Relaxed structures from a DFT study of the recoil ejection of F from the surface of Si(100)-(2×1), with one H on each dimer atom, then modified (added HF: 1.7 per nm²)

They can include metastable forms, forms that only their symmetry keeps from distorting, and reference structures, such as a clean host or a free molecule. Many lattices were held, and may come from another functional. Learned potentials proposed many of the starting structures, and made any amorphous part.

A slab (2 F, 26 H and 56 Si atoms), relaxed in r2SCAN with the first 32 atoms held:
84
Lattice="10.8715 0 0 0 10.8715 0 0 0 24.4" pbc="T T F"
H 0.806 0.806 2.006
H 6.239 0.804 2
H 1.912 1.912 2.006
H 7.35 1.914 2
H 3.524 3.524 2.006
H 8.957 3.522 2
H 4.63 4.63 2.006
H 10.068 4.632 2
H 0.804 6.239 2
H 6.242 6.242 2.006
H 7.348 7.348 2.006
H 1.914 7.35 2
H 3.522 8.957 2
H 8.959 8.959 2.006
H 4.632 10.068 2
H 10.066 10.066 2.006
Si 0 0 2.928
Si 5.436 0 2.928
Si 2.718 2.718 2.928
Si 8.154 2.718 2.928
Si 0 5.436 2.928
Si 5.436 5.436 2.928
Si 2.718 8.154 2.928
Si 8.154 8.154 2.928
Si 4.077 1.359 4.287
Si 9.513 1.359 4.287
Si 1.359 4.077 4.287
Si 6.795 4.077 4.287
Si 4.077 6.795 4.287
Si 9.513 6.795 4.287
Si 1.359 9.513 4.287
Si 6.795 9.513 4.287
Si 8.136 0.005 5.644
Si 5.451 2.716 5.64
Si 10.857 2.721 5.641
Si 8.171 5.432 5.646
Si 2.713 5.451 5.637
Si 0.002 8.136 5.646
Si 5.432 8.172 5.646
Si 2.721 10.856 5.641
Si 1.332 1.331 6.962
Si 6.794 1.363 7.035
Si 4.1 4.105 6.957
Si 9.515 4.074 7.037
Si 1.362 6.79 7.034
Si 6.826 6.825 6.969
Si 4.074 9.515 7.037
Si 9.481 9.486 6.968
Si 2.717 2.719 8.23
Si 5.474 5.487 8.297
Si 10.825 10.825 8.303
Si 5.414 0.028 8.409
Si 8.163 2.71 8.416
Si 0.033 5.402 8.412
Si 2.719 8.147 8.41
Si 8.148 8.162 8.385
Si 9.563 1.321 9.735
Si 4.001 1.435 9.703
Si 1.436 3.99 9.718
Si 6.726 4.09 9.706
Si 4.11 6.753 9.73
Si 9.547 6.812 9.726
Si 6.779 9.526 9.748
Si 1.332 9.554 9.715
Si 2.219 0.504 10.921
Si 0.517 2.202 10.944
Si 4.914 3.218 10.938
Si 3.218 4.929 10.935
Si 8.244 5.329 10.982
Si 8.045 0.126 11.067
Si 0.136 8.063 11.071
Si 5.253 8.314 11.059
H 4.22 9.298 11.49
H 7.098 1.12 11.648
F 9.246 4.279 11.686
H 1.118 7.113 11.665
F 7.543 6.057 12.229
H 10.296 8.732 12.188
H 8.702 10.299 12.2
H 2.588 0.152 12.321
H 5.28 2.852 12.335
H 2.853 5.278 12.336
H 5.853 7.747 12.287
H 0.206 2.536 12.358
